Relaxed point defects in GaAgO2 (Pna21)

Each is one defect in a periodic cell, named by the atoms that it adds and removes. Nearby atoms may have rearranged, and its site needn't be the most stable one. Unless it was free, the lattice is the bulk crystal's, which may come from another functional.

O in place of one Ga atom (Ag16Ga15O33, charge -1), loosely relaxed in r2SCAN:
64
Lattice="-5.5295 -7.1612 5.5057 5.5295 -7.1612 5.5057 -5.5295 7.1612 5.5057" pbc="T T T"
O 0.691 -2.353 1.989
O -2.067 -1.231 2.203
Ga -0.291 -0.92 2.546
O 2.117 -2.871 4.438
O -0.2 -0.592 4.364
O -3.002 -2.981 4.616
O 1.999 -5.882 5.044
O -3.443 1.178 4.985
O -0.877 -4.943 5.088
Ag -0.087 -2.733 5.223
Ga 2.94 -4.283 5.313
Ga -2.438 2.671 5.432
Ag -2.48 -0.881 5.478
Ga -5.181 0.841 5.547
Ga 0.272 -6.33 5.563
O -3.606 -5.995 5.581
Ga -2.539 -4.398 5.686
Ag -5.308 -2.795 5.814
O -4.94 -5.866 6.17
O 3.01 -4.173 7.168
O -2.591 2.957 7.237
O 0.259 -6.58 7.391
O -5.278 0.634 7.39
O -4.939 -6.438 7.529
O -2.535 -4.129 7.495
O 0.708 -2.51 7.494
O -2.029 -8.405 7.739
O 0.709 -9.572 7.804
O -2.069 -1.252 7.808
O -7.659 -1.145 7.787
O -4.822 -2.262 7.926
Ga -3.115 -9.843 8.118
Ag 2.613 -6.275 8.086
Ga -0.253 -1.062 8.113
Ag -2.974 0.871 8.137
Ag -5.954 -4.346 8.239
Ga 2.444 -9.864 8.267
Ga -0.277 -8.126 8.29
Ag -0.218 -4.51 8.309
Ga -5.908 -0.822 8.331
Ag -5.771 2.799 8.278
Ag -2.655 -6.294 8.396
Ga -3.088 -2.652 8.455
O -8.46 -3.034 9.928
O 0.152 -0.789 9.872
O -0.206 -7.796 10.115
O -0.912 -11.339 10.159
O -5.892 -0.633 10.161
O -2.998 -2.965 10.251
O -6.198 -4.832 10.491
O -3.382 -5.981 10.59
Ag 0.064 -2.795 10.637
Ag -1.754 -0.066 10.639
O -0.696 -4.843 10.683
Ag -8.315 -0.937 10.835
Ag -2.423 -8.171 10.92
Ga -5.165 -6.313 10.853
Ga -2.466 -4.484 11.139
Ag -5.29 -2.734 11.077
O -5.294 -6.719 12.641
O -2.552 -4.294 12.98
Ga -3.091 -9.867 13.627
Ag -3.209 -6.312 14.008
Ag -5.843 -5.147 13.963

O in place of one Ga atom (Ag16Ga15O33, charge -3), loosely relaxed in r2SCAN:
64
Lattice="-5.5295 -7.1612 5.5057 5.5295 -7.1612 5.5057 -5.5295 7.1612 5.5057" pbc="T T T"
O 0.67 -2.393 2.212
O -2.085 -1.277 2.234
Ga -0.385 -1.085 2.957
O -2.844 -2.964 4.532
O -0.402 -1.002 4.828
O -0.725 -4.994 4.946
O 2.056 -5.932 5.041
O -3.488 1.28 4.987
O -3.485 -5.879 5.331
Ga 0.333 -6.389 5.514
Ga -2.421 -4.464 5.533
Ga 3.041 -4.42 5.516
Ag 0.209 -3.053 5.494
Ag -2.626 -0.804 5.494
Ga -5.203 0.901 5.547
Ga -2.417 2.72 5.473
Ag -4.979 -2.454 5.597
O -2.595 2.957 7.293
O 0.261 -6.574 7.35
O 2.897 -4.163 7.352
O -2.34 -4.048 7.355
O -5.245 0.571 7.366
O 0.731 -2.415 7.641
O 0.661 -9.543 7.831
O -2.082 -8.408 7.814
Ag -5.622 -4.467 7.783
O -7.593 -1.18 7.786
O -2.081 -1.16 7.807
Ag -3.1 -6.272 7.89
O -4.784 -2.347 7.877
Ga -0.25 -0.895 8.042
Ga -3.102 -9.872 8.229
Ga 2.408 -9.908 8.221
Ag 2.67 -6.299 8.151
Ag -5.817 2.717 8.201
Ga -0.338 -8.068 8.259
Ag -0.171 -4.494 8.29
Ga -5.851 -0.893 8.321
Ag -2.928 0.916 8.269
Ga -3.009 -2.656 8.361
O -5.314 -6.525 8.501
O 0.108 -0.698 9.813
O -0.589 -11.236 10.085
O -3.127 -10.135 10.064
O -0.263 -7.693 10.07
O -8.473 -2.915 10.09
O -5.71 -0.74 10.138
O -2.957 -2.967 10.164
O -3.383 -6.023 10.439
Ga -5.227 -6.39 10.545
O -6.231 -4.814 10.495
O -0.694 -4.773 10.704
Ag 0.02 -2.672 10.68
Ag -8.554 -0.81 10.906
Ag -2.545 -8.085 10.977
Ga -2.517 -4.531 11.03
Ag -1.756 -0.404 11.005
O -0.786 -12.371 11.118
Ag -5.253 -2.845 11.055
O -5.243 -6.649 12.481
O -2.618 -4.295 12.863
Ag -5.717 -4.976 13.716
Ga -3.083 -9.808 13.776
Ag -3.235 -6.299 14.096

O in place of one Ga atom (Ag16Ga15O33, charge +2, atomic moments summing to 1 μB), loosely relaxed in r2SCAN:
64
Lattice="-5.5295 -7.1612 5.5057 5.5295 -7.1612 5.5057 -5.5295 7.1612 5.5057" pbc="T T T"
O 0.668 -2.296 2.176
O -2.161 -1.287 2.155
Ga -0.44 -0.926 2.677
O -0.285 -0.538 4.462
O -2.906 -2.974 4.573
O 2.16 -6.118 5.078
O -0.432 -4.687 5.091
O -3.45 1.223 5.08
O -3.115 -5.957 5.252
Ag 0.459 -2.552 5.257
Ga 0.357 -6.312 5.523
Ga 3.017 -4.554 5.543
Ga -2.189 -4.371 5.546
Ag -5.122 -2.68 5.507
Ag -2.557 -0.874 5.472
Ga -2.426 2.713 5.457
Ga -5.209 0.881 5.579
O -5.932 -6.343 5.928
O 0.2 -6.575 7.344
O -2.58 3.018 7.268
O -5.602 -6.343 7.354
O 2.987 -4.259 7.351
O -2.478 -4.084 7.361
O -5.286 0.655 7.407
O 0.68 -2.57 7.549
O -2.158 -8.289 7.739
O -7.687 -1.179 7.78
O 0.578 -9.585 7.928
Ag -3.014 -6.202 7.942
O -4.83 -2.256 7.868
O -2.036 -1.159 7.906
Ga -0.207 -1.032 8.056
Ga 2.38 -9.909 8.242
Ga -3.111 -9.806 8.198
Ag -5.791 -4.248 8.234
Ag -2.961 0.959 8.21
Ag -5.834 2.777 8.205
Ga -0.395 -8.041 8.295
Ag 2.398 -6.363 8.305
Ga -3.076 -2.634 8.334
Ga -5.949 -0.818 8.278
Ag -0.259 -4.539 8.361
O 0.541 -0.776 9.751
O -2.721 -10.237 9.982
O -8.493 -2.933 10.035
O -0.274 -7.746 10.126
O -5.962 -0.584 10.14
O -2.938 -2.923 10.175
O -3.414 -5.94 10.361
O -6.181 -4.736 10.533
O -0.673 -4.738 10.724
Ag 0.165 -2.694 10.662
Ag -8.267 -0.847 10.668
Ag -2.014 -0.897 10.784
Ga -5.162 -6.23 10.883
O -0.602 -12.199 10.972
Ag -2.562 -8.051 10.991
Ag -5.231 -2.632 11.029
Ga -2.49 -4.509 11.075
O -5.257 -6.595 12.707
O -2.736 -4.362 12.923
Ga -3.096 -9.871 13.675
Ag -5.974 -4.466 13.701
Ag -3.774 -6.109 14.261

O in place of one Ga atom (Ag16Ga15O33, charge -2, atomic moments summing to 0.9 μB), loosely relaxed in r2SCAN:
64
Lattice="-5.5295 -7.1612 5.5057 5.5295 -7.1612 5.5057 -5.5295 7.1612 5.5057" pbc="T T T"
O 0.562 -2.197 2.304
O -2.203 -1.212 2.255
Ga -0.547 -0.931 3.039
O -2.924 -3.012 4.546
O -0.605 -4.895 4.914
O -0.48 -0.93 4.914
O 2.13 -5.968 5.004
O -3.486 1.226 4.96
Ga 0.374 -6.364 5.442
Ga 3.034 -4.426 5.424
O -3.292 -5.932 5.506
Ag 0.341 -2.936 5.46
Ag -5.142 -2.618 5.452
Ga -5.225 0.853 5.493
Ga -2.498 2.691 5.511
Ga -2.292 -4.438 5.562
Ag -2.718 -0.904 5.6
O 3.123 -4.146 7.234
O 0.253 -6.637 7.267
O -5.215 0.586 7.316
O -2.925 3.008 7.286
O -2.247 -3.999 7.37
Ag -5.485 -4.447 7.598
O -2.132 -8.359 7.709
O 0.774 -2.54 7.698
O -7.548 -1.21 7.719
O -4.706 -2.335 7.79
O 0.577 -9.642 7.873
Ag -3.27 -6.247 7.928
O -1.977 -1.113 7.9
Ag 2.504 -6.178 8.148
Ga -0.126 -0.964 8.096
Ag -2.886 0.913 8.137
Ag -5.821 2.77 8.096
Ga 2.37 -9.898 8.22
Ga -3.211 -9.748 8.212
Ga -0.383 -8.101 8.195
Ga -5.822 -0.892 8.229
Ag -0.128 -4.592 8.296
Ga -2.944 -2.624 8.359
O -5.6 -6.32 8.678
O 0.214 -0.79 9.896
O -2.974 -10.055 10.021
O -0.263 -7.764 10.025
O -8.354 -2.985 10.003
O -5.683 -0.699 10.047
O -0.7 -11.731 10.226
O -2.908 -2.879 10.179
O -3.444 -5.922 10.36
Ga -5.249 -6.356 10.696
O -0.719 -4.819 10.651
Ag 0.151 -2.776 10.795
Ag -8.41 -0.887 10.804
Ag -5.281 -2.771 10.86
Ag -1.707 -0.52 10.945
Ag -2.599 -7.948 11.018
O -6.227 -4.8 11.048
Ga -2.521 -4.484 11.02
O -0.646 -12.792 11.27
O -4.985 -6.737 12.607
O -2.621 -4.268 12.853
Ag -5.916 -4.716 13.468
Ga -2.987 -9.854 13.695
Ag -3.549 -6.102 14.309

Ag in place of one O atom (Ag17Ga16O31, charge +1), loosely relaxed in r2SCAN:
64
Lattice="-5.5295 -7.1612 5.5057 5.5295 -7.1612 5.5057 -5.5295 7.1612 5.5057" pbc="T T T"
O 0.586 -2.436 2.304
O -2.133 -1.28 2.311
Ga -0.359 -0.938 2.801
O -2.971 -3.021 4.586
O -0.287 -0.729 4.64
O -3.334 -5.982 4.893
O 2.113 -6.006 4.976
O -0.621 -4.774 5.031
O -3.49 1.216 5.056
Ga -5.085 -6.256 5.354
Ga 0.345 -6.284 5.435
Ga 3.084 -4.493 5.38
Ag -5.297 -2.657 5.415
Ag -2.635 -0.89 5.379
Ga -2.386 -4.507 5.493
Ag 0.316 -2.738 5.548
Ga -5.26 0.93 5.516
Ag -5.2 4.482 5.465
Ga -2.464 2.661 5.556
O 0.129 -6.623 7.249
O 3.003 -4.313 7.249
O -2.581 -4.343 7.327
O -5.262 0.641 7.335
O -2.603 2.972 7.359
Ag -6.343 -5.733 7.517
O -4.755 -2.343 7.726
O -7.538 -1.324 7.725
O -1.963 -1.277 7.685
O -2.271 -8.276 7.834
Ag -3.796 -6.38 7.894
O 0.753 -2.484 7.864
O 0.548 -9.538 7.999
Ag -2.908 0.782 8.149
Ag -0.268 -4.527 8.21
Ga -2.97 -2.736 8.153
Ga -0.216 -0.954 8.204
Ga -5.806 -0.875 8.197
Ag -5.975 2.68 8.194
Ga 2.361 -9.913 8.283
Ga -3.164 -9.848 8.253
Ga -0.503 -8.016 8.293
Ag 2.19 -6.433 8.308
Ag -5.524 -3.739 9.141
O -8.393 -3.028 10.048
O -2.957 -2.931 9.997
O -5.79 -0.598 10.016
O -0.164 -0.609 10.022
O -2.963 -10.112 10.066
O -0.322 -7.703 10.098
O -3.49 -5.937 10.3
O -0.641 -11.949 10.479
O -0.705 -4.734 10.58
O -6.234 -4.918 10.7
Ga -2.505 -4.476 10.902
Ag -2.583 -7.981 10.999
Ga -5.159 -6.392 10.991
Ag -8.065 -0.952 10.973
Ag -2.317 -0.874 11.016
Ag -4.914 -2.239 11.295
O -2.77 -4.206 12.724
O -5.118 -6.642 12.812
Ag -2.823 -6.338 13.566
Ag -5.839 -4.587 13.618
Ga -2.997 -9.965 13.73

Ag in place of one O atom (Ag17Ga16O31, charge +3), relaxed in r2SCAN:
64
Lattice="-5.5295 -7.1612 5.5057 5.5295 -7.1612 5.5057 -5.5295 7.1612 5.5057" pbc="T T T"
O 0.605 -2.186 2.345
O -2.142 -1.198 2.584
Ga -0.417 -0.912 3.135
O -3.05 -3.052 4.687
O -3.411 -6.026 4.8
O -0.186 -0.623 4.914
O -3.507 1.158 4.911
O 2.139 -6.03 4.952
O -0.69 -4.848 4.982
Ga 3.085 -4.503 5.34
Ga 0.367 -6.303 5.422
Ag -5.366 -2.634 5.429
Ag -2.732 -0.886 5.439
Ga -2.454 -4.595 5.488
Ag 0.245 -2.854 5.456
Ga -5.247 0.864 5.477
Ga -2.59 2.619 5.523
Ag -5.131 4.473 5.528
Ag -5.835 -5.784 7.184
O 3.141 -4.249 7.188
O 0.32 -6.568 7.263
O -2.64 -4.45 7.335
O -5.247 0.54 7.297
O -2.874 2.961 7.32
O -2.075 -1.394 7.613
O -2.154 -8.295 7.718
O 0.745 -2.552 7.725
O -7.561 -1.299 7.735
O -4.858 -2.532 7.796
O 0.653 -9.478 7.915
Ag 2.603 -6.213 8.076
Ga -3.151 -9.77 8.234
Ga -0.394 -7.96 8.225
Ga -3.049 -2.848 8.184
Ga -0.359 -1.183 8.175
Ga -5.8 -0.957 8.211
Ag -2.988 0.713 8.195
Ag -5.704 2.705 8.159
Ag -3.339 -6.406 8.329
Ag -0.318 -4.581 8.259
Ga 2.388 -9.911 8.392
Ag -5.645 -3.908 9.196
O -2.96 -10.108 10.033
O -0.381 -7.727 10.046
O -8.42 -3.062 9.991
O -2.839 -2.904 10.027
O -0.241 -0.694 9.962
O -5.791 -0.628 10.027
O -0.621 -12.021 10.486
O -3.502 -5.851 10.614
O -0.638 -4.736 10.615
O -6.285 -4.88 10.927
Ag -8.136 -0.944 10.877
Ag -2.587 -8.013 10.973
Ga -2.404 -4.398 11.013
Ag -4.706 -2.217 11.181
Ga -5.147 -6.271 11.328
Ag -1.999 -0.79 11.325
O -2.561 -4.133 12.847
O -5.245 -6.582 13.202
Ag -6.141 -4.13 13.447
Ag -2.545 -6.286 13.49
Ga -3.007 -9.963 13.674
Ga -5.112 -6.151 15.191

Ag in place of one Ga atom (Ag17Ga15O32, charge -2), loosely relaxed in r2SCAN:
64
Lattice="-5.5295 -7.1612 5.5057 5.5295 -7.1612 5.5057 -5.5295 7.1612 5.5057" pbc="T T T"
O 0.556 -2.457 2.195
O -2.158 -1.244 2.31
Ga -0.372 -0.955 2.736
O 2.129 -2.872 4.514
O -2.911 -2.99 4.588
O -0.324 -0.628 4.567
O 2.093 -5.921 5.039
O -3.428 1.209 4.956
O -3.316 -5.92 5.219
O -0.589 -4.796 5.157
Ag -5.348 4.48 5.331
Ga 2.941 -4.297 5.36
Ga 0.356 -6.33 5.541
Ag -0.007 -2.625 5.478
Ag -2.572 -0.891 5.517
Ga -5.168 0.859 5.496
Ga -2.419 2.683 5.457
Ga -2.363 -4.45 5.596
Ag -5.587 -5.721 5.67
Ag -5.093 -2.694 5.7
O 3.01 -4.136 7.207
O -5.218 0.575 7.324
O -2.664 2.953 7.256
O 0.271 -6.664 7.354
O -2.438 -4.101 7.421
O -5.175 -6.606 7.593
O 0.697 -2.485 7.734
O -7.601 -1.177 7.708
O 0.646 -9.657 7.828
O -2.088 -8.463 7.79
O -2.063 -1.196 7.819
O -4.826 -2.353 7.957
Ag -2.92 -6.321 8.079
Ag 2.615 -6.218 8.091
Ga -3.201 -9.873 8.186
Ag -5.775 -4.487 8.178
Ga -0.255 -0.967 8.202
Ag -2.924 0.902 8.229
Ga 2.407 -9.92 8.265
Ga -0.33 -8.166 8.267
Ag -0.175 -4.576 8.28
Ga -5.872 -0.855 8.283
Ag -5.857 2.613 8.328
Ga -3.045 -2.658 8.377
O -8.397 -2.98 9.992
O 0.024 -0.661 9.961
O -0.95 -11.222 10.075
O -0.209 -7.787 10.08
O -5.799 -0.607 10.101
O -2.925 -2.911 10.196
O -3.395 -5.934 10.456
O -6.173 -4.798 10.557
O -0.651 -4.804 10.633
Ag -2.479 -8.086 10.877
Ga -5.151 -6.302 10.871
Ag -8.397 -0.886 10.874
Ga -2.432 -4.477 11.042
Ag -5.26 -2.678 11.024
Ag -2.069 -0.671 10.982
O -5.174 -6.708 12.671
O -2.555 -4.267 12.87
Ga -3.055 -9.834 13.688
Ag -5.774 -4.954 13.781
Ag -3.107 -6.296 14.019

Ag in place of one Ga atom (Ag17Ga15O32, charge -1, atomic moments summing to 0.9 μB), loosely relaxed in r2SCAN:
64
Lattice="-5.5295 -7.1612 5.5057 5.5295 -7.1612 5.5057 -5.5295 7.1612 5.5057" pbc="T T T"
O 0.58 -2.485 2.237
O -2.123 -1.214 2.343
Ga -0.341 -0.993 2.807
O -2.927 -2.947 4.608
O -0.301 -0.663 4.624
O 2.09 -5.945 5
O -3.427 1.232 4.952
O -3.363 -5.877 5.134
O -0.605 -4.78 5.157
Ga 2.968 -4.354 5.345
Ga -2.41 2.697 5.435
Ag -5.309 4.506 5.398
Ga 0.345 -6.33 5.491
Ag 0.15 -2.665 5.534
Ag -2.576 -0.864 5.531
Ga -5.175 0.874 5.465
Ga -2.385 -4.43 5.571
Ag -5.212 -2.711 5.624
Ag -5.536 -5.869 5.852
O 2.986 -4.116 7.19
O -2.586 2.98 7.244
O 0.327 -6.663 7.31
O -5.25 0.549 7.284
O -2.498 -4.11 7.395
O -2.068 -8.425 7.731
O -5.042 -6.659 7.678
O -7.651 -1.166 7.7
O 0.662 -9.641 7.834
O 0.629 -2.472 7.838
O -2.122 -1.186 7.843
O -4.9 -2.411 7.909
Ag 2.612 -6.206 8.098
Ga -3.157 -9.847 8.153
Ga -0.313 -8.134 8.23
Ag -2.78 -6.282 8.176
Ag -5.894 -4.576 8.229
Ag -0.245 -4.617 8.247
Ga -5.906 -0.883 8.244
Ag -2.964 0.933 8.183
Ga 2.429 -9.892 8.288
Ga -3.112 -2.664 8.347
Ga -0.325 -0.93 8.251
Ag -5.823 2.564 8.318
O -3.225 -10.039 9.99
O -0.184 -7.788 10.047
O -8.381 -2.956 9.988
O -0.079 -0.619 10.025
O -5.823 -0.604 10.06
O -0.85 -11.564 10.165
O -2.958 -2.918 10.167
O -3.395 -5.931 10.514
O -6.158 -4.808 10.548
O -0.65 -4.782 10.599
Ag -8.428 -0.844 10.823
Ag -2.45 -8.056 10.886
Ga -5.148 -6.32 10.925
Ga -2.425 -4.453 11.042
Ag -5.251 -2.647 11.006
Ag -2.145 -0.742 11.037
O -5.21 -6.701 12.725
O -2.512 -4.21 12.868
Ag -5.758 -4.701 13.565
Ga -3.101 -9.817 13.687
Ag -3.14 -6.245 13.939

Ga in place of one O atom (Ag16Ga17O31, charge +1), loosely relaxed in r2SCAN:
64
Lattice="-5.5295 -7.1612 5.5057 5.5295 -7.1612 5.5057 -5.5295 7.1612 5.5057" pbc="T T T"
O -2.154 -1.353 2.233
O 0.619 -2.542 2.422
Ga -0.396 -1.041 2.737
O -0.379 -0.577 4.545
O -3.084 -3.058 4.579
O 2.065 -5.992 4.9
O -3.382 -6.034 4.991
O -3.31 1.286 5.017
O -0.649 -4.669 5.118
Ga -5.136 -6.413 5.415
Ga 3.06 -4.503 5.359
Ag -2.6 -0.941 5.402
Ga 0.318 -6.187 5.474
Ga -2.45 -4.523 5.514
Ag 0.414 -2.601 5.506
Ga -5.079 0.999 5.501
Ga -2.245 2.71 5.532
Ag -4.983 4.458 5.545
Ag -5.309 -2.704 5.637
O -5.148 -6.881 7.214
O 2.804 -4.324 7.192
O 0.23 -6.63 7.286
O -5.146 0.7 7.319
O -2.514 3.077 7.317
O -2.56 -4.311 7.352
O -7.466 -1.302 7.515
Ag -6.106 -4.881 7.697
O -1.927 -1.252 7.722
O -2.227 -8.193 7.924
O 0.809 -2.478 7.873
O 0.522 -9.543 7.983
O -4.695 -2.252 7.97
Ag -2.835 0.87 8.096
Ag 2.47 -6.406 8.203
Ag -0.212 -4.517 8.206
Ga -2.898 -2.708 8.162
Ga -0.177 -0.985 8.242
Ga -5.806 -0.78 8.169
Ga 2.321 -9.956 8.258
Ga -3.098 -9.795 8.301
Ag -6.041 2.618 8.261
Ga -0.447 -7.976 8.383
Ag -3.453 -6.061 8.757
Ga -5.073 -3.74 9.485
O -3.204 -3.239 9.993
O -8.116 -2.989 9.964
O -5.9 -0.454 9.994
O -2.845 -10.038 10.113
O -0.263 -0.736 10.063
O -0.262 -7.669 10.19
O -0.658 -12.063 10.603
O -0.614 -4.693 10.588
Ag -2.569 -7.462 10.938
Ag -2.515 -0.92 10.937
Ga -4.979 -6.446 11.008
O -5.896 -4.759 10.991
Ga -2.432 -4.709 10.957
Ag -8.101 -1.001 11.108
Ag -5.305 -2.021 11.361
O -2.757 -4.266 12.729
O -5.088 -6.683 12.842
Ga -2.914 -9.916 13.656
Ag -5.836 -4.658 13.739
Ag -2.863 -6.377 13.762

Ga in place of one O atom (Ag16Ga17O31, charge +3), loosely relaxed in r2SCAN:
64
Lattice="-5.5295 -7.1612 5.5057 5.5295 -7.1612 5.5057 -5.5295 7.1612 5.5057" pbc="T T T"
O -1.969 -1.088 2.279
O 0.67 -2.287 2.614
Ga -0.342 -0.8 3.084
O -2.933 -2.936 4.502
O -0.343 -0.614 4.933
O -3.491 -5.918 5.019
O -0.529 -4.787 4.964
O 2.259 -5.987 5.118
O -3.541 1.222 5.064
Ga -2.257 -4.423 5.296
Ag 0.568 -2.76 5.367
Ag -5.192 -2.467 5.44
Ag -2.726 -0.837 5.429
Ga 0.461 -6.272 5.482
Ga -5.303 0.923 5.54
Ga 3.301 -4.544 5.578
Ga -2.568 2.688 5.581
Ag -5.249 4.594 5.759
Ga -4.575 -5.36 6.559
O -2.974 -4.329 7.051
O 0.181 -6.452 7.297
O -5.348 0.553 7.353
O -2.671 2.936 7.416
O 0.721 -2.566 7.663
O -2.18 -1.434 7.677
O 0.714 -9.33 7.841
O -2.176 -8.282 7.805
O -5.049 -2.545 7.775
O -7.693 -1.156 7.999
Ga -0.436 -1.25 8.146
Ag -5.672 2.712 8.104
Ga 2.483 -9.71 8.212
Ga -0.405 -7.907 8.244
Ga -3.274 -2.833 8.171
Ga -3.054 -9.83 8.346
Ag 2.381 -6.268 8.27
Ga -5.856 -0.968 8.288
Ag -3.057 0.711 8.285
Ag -0.24 -4.526 8.401
Ag -3.611 -6.619 8.499
Ag -5.982 -5.116 8.526
O -0.141 -0.746 9.911
O -3.095 -3.037 9.987
O -2.59 -10.195 10.101
O -0.415 -7.647 10.065
O -8.616 -3.013 10.114
O -5.636 -0.61 10.089
O -0.709 -4.689 10.645
O -0.394 -12.131 10.688
O -3.49 -6.001 10.77
O -6.282 -4.806 10.769
Ag -5.374 -2.692 10.934
Ag -2.354 -1.01 10.902
Ga -2.497 -4.434 10.998
Ag -7.953 -0.951 10.97
Ag -2.572 -8.128 11.073
Ga -5.247 -6.253 11.293
O -2.669 -4.114 12.821
O -2.29 -11.349 12.902
O -5.425 -6.573 13.165
Ag -2.584 -6.186 13.453
Ag -5.974 -4.015 13.495
Ga -3.063 -9.914 13.795
Ga -5.07 -6.218 15.026

Ga in place of one O atom (Ag16Ga17O31, charge -1), loosely relaxed in r2SCAN:
64
Lattice="-5.5295 -7.1612 5.5057 5.5295 -7.1612 5.5057 -5.5295 7.1612 5.5057" pbc="T T T"
O 0.65 -2.385 2.377
Ga -0.469 -0.927 2.61
O -0.671 -0.618 4.426
O -2.963 -3.005 4.645
O -3.48 -6.017 4.817
O 2.082 -5.86 5.011
O -3.329 1.22 5.038
O -0.737 -4.865 5.139
Ga -5.25 -6.266 5.304
Ag -0.174 -2.689 5.254
Ga -2.534 -4.587 5.501
Ga 3.158 -4.444 5.467
Ag -5.277 -2.544 5.458
Ga -2.218 2.626 5.545
Ag -4.705 4.891 5.533
Ga 0.373 -6.277 5.551
Ag -2.797 -0.91 5.582
Ga -5.084 1.169 5.596
O -5.462 -6.629 7.109
O -2.689 -4.41 7.338
O 3.099 -4.18 7.293
O -2.508 2.962 7.341
O 0.266 -6.517 7.381
O -5.193 0.646 7.366
O 3.304 -8.366 7.635
O -2.065 -1.499 7.713
O -2.137 -8.328 7.768
O -4.88 -2.404 7.77
O 0.808 -2.413 7.76
O -7.562 -1.191 7.868
Ga -3.082 -9.857 8.249
O 0.56 -9.451 8.196
Ag 2.561 -6.241 8.219
Ga -0.353 -1.029 8.186
Ag -2.883 0.738 8.214
Ga 2.38 -9.787 8.349
Ga -0.437 -7.908 8.346
Ag -3.53 -6.416 8.269
Ag -5.778 -4.563 8.266
Ag -0.382 -4.42 8.284
Ga -3.155 -2.869 8.256
Ga -5.792 -0.867 8.266
Ag -5.834 2.683 8.335
O -0.332 -0.621 9.974
O -2.928 -10.11 10.07
O -0.598 -7.281 10.136
O -8.182 -3.03 10.086
O -2.991 -2.953 10.101
O -5.606 -0.635 10.105
O -0.626 -11.871 10.448
Ga -2.395 -6.415 10.417
O -5.968 -4.885 10.599
O -0.193 -4.282 10.744
Ag -2.592 -0.812 10.82
Ga -5.207 -6.568 10.943
Ag -7.847 -0.795 10.954
Ga -2.053 -4.209 11.082
Ag -5.172 -2.708 11.174
Ag -3.444 -8.378 11.378
O -5.71 -6.615 12.758
O -2.513 -4.042 12.881
Ag -3.18 -6.238 13.387
Ag -5.671 -4.5 13.575
Ga -2.96 -9.898 13.812

Ga in place of one O atom (Ag16Ga17O31, charge +4, atomic moments summing to 0.9 μB), loosely relaxed in r2SCAN:
64
Lattice="-5.5295 -7.1612 5.5057 5.5295 -7.1612 5.5057 -5.5295 7.1612 5.5057" pbc="T T T"
O 0.572 -2.483 2.206
O -2.194 -1.133 2.461
Ga -0.371 -0.928 2.61
O 0.21 -0.567 4.354
O -3.022 -2.962 4.729
O -3.456 -5.973 4.822
O 2.122 -6.001 5.142
O -3.293 1.166 5.056
O -0.706 -4.848 5.163
Ga -5.223 -6.201 5.291
Ag 0.003 -2.715 5.305
Ga -2.5 -4.557 5.522
Ga 3.075 -4.45 5.475
Ag -5.346 -2.607 5.522
Ag -2.378 -0.903 5.466
Ga -2.447 2.778 5.506
Ag -5.102 4.875 5.512
Ga 0.346 -6.326 5.553
Ga -4.965 0.838 5.652
O -5.347 -6.643 7.105
O 3.081 -4.116 7.307
O -2.559 2.983 7.324
O 0.211 -6.586 7.388
O -2.649 -4.333 7.369
O -5.218 0.536 7.418
O 0.675 -2.408 7.711
O -2.135 -1.278 7.7
O -2.223 -8.317 7.849
O -4.926 -2.452 7.832
O -7.677 -1.139 7.908
O 0.573 -9.575 8.003
Ag -5.789 -4.576 8.106
Ag -0.274 -4.451 8.117
Ga -0.372 -0.958 8.14
Ag -3.355 -6.333 8.178
Ag 2.458 -6.132 8.16
Ga -3.139 -2.751 8.205
Ga -3.163 -9.875 8.255
Ga -0.421 -8.065 8.253
Ga -5.862 -0.942 8.337
Ag -2.938 0.896 8.345
Ga 2.349 -9.807 8.438
Ag -5.718 2.548 8.419
O -0.352 -0.544 9.927
O -3.001 -3.002 10.045
O -3.132 -10.146 10.076
O -0.457 -7.539 10.103
O -8.639 -2.955 10.094
Ga -2.01 -6.385 10.196
O -5.724 -0.675 10.153
O -0.694 -11.859 10.46
O -6.222 -4.739 10.473
O -0.779 -4.993 10.639
Ga -5.73 -6.387 10.975
Ag -7.97 -0.813 10.988
Ag -5.149 -2.718 11.145
Ag -2.421 -0.887 11.115
Ag -3.169 -8.253 11.316
Ga -1.807 -3.563 11.267
O -5.258 -6.648 12.693
O -2.478 -4.01 12.892
Ag -2.863 -6.154 13.374
Ag -5.815 -4.584 13.647
Ga -3.108 -9.86 13.778

Ga in place of one Ag atom (Ag15Ga17O32, charge +2), loosely relaxed in r2SCAN:
64
Lattice="-5.5295 -7.1612 5.5057 5.5295 -7.1612 5.5057 -5.5295 7.1612 5.5057" pbc="T T T"
O 0.59 -2.404 2.266
O -2.211 -1.28 2.295
Ga -0.458 -0.983 2.775
O -3.048 -3.193 4.52
O -0.325 -0.665 4.574
O 2.165 -5.911 5.001
O -0.636 -4.778 5.06
O -3.423 1.203 5.077
Ga 3.169 -4.414 5.421
Ag -5.24 -2.557 5.441
Ag -2.63 -0.996 5.402
Ag -5.35 4.514 5.379
Ga 0.407 -6.252 5.485
Ag 0.37 -2.703 5.45
Ga -5.195 0.932 5.541
Ga -2.428 2.705 5.494
Ga -5.172 -6.298 5.561
Ga -2.375 -4.537 5.57
O -3.307 -6.148 5.762
O 2.976 -4.157 7.245
O 0.185 -6.493 7.311
O -2.478 3.182 7.28
O -5.226 0.629 7.364
O -5.171 -6.613 7.476
O -2.622 -4.422 7.501
O -2.04 -1.26 7.726
O -4.808 -2.398 7.753
O 0.701 -2.346 7.756
O 0.455 -9.493 7.915
Ga -3.326 -6.217 7.928
O -7.559 -1.182 7.862
O -2.363 -7.918 7.96
Ga 2.247 -9.92 8.216
Ga -3.153 -9.7 8.206
Ag 2.487 -6.233 8.228
Ga -0.283 -0.836 8.156
Ag -2.939 0.945 8.167
Ag -5.941 2.691 8.207
Ga -0.442 -7.915 8.285
Ag -5.971 -4.35 8.272
Ag -0.09 -4.421 8.285
Ga -3.059 -2.708 8.257
Ga -5.753 -0.892 8.261
O -3.516 -5.894 9.928
O -2.861 -10.059 9.995
O -8.55 -3.017 10.018
O -0.117 -0.53 9.993
O -0.335 -7.664 10.106
O -2.999 -2.901 10.075
O -5.651 -0.602 10.081
O -6.185 -4.778 10.546
O -0.55 -11.932 10.631
O -0.717 -4.765 10.617
Ga -5.194 -6.3 10.844
Ga -2.521 -4.489 10.839
Ag -7.927 -1.048 10.853
Ag -2.534 -7.996 11.035
Ag -2.445 -0.841 10.955
Ag -5.304 -2.668 11.053
O -5.144 -6.569 12.679
O -2.892 -4.247 12.659
Ag -2.784 -6.289 13.418
Ga -3.075 -9.839 13.714
Ag -5.892 -4.63 13.736
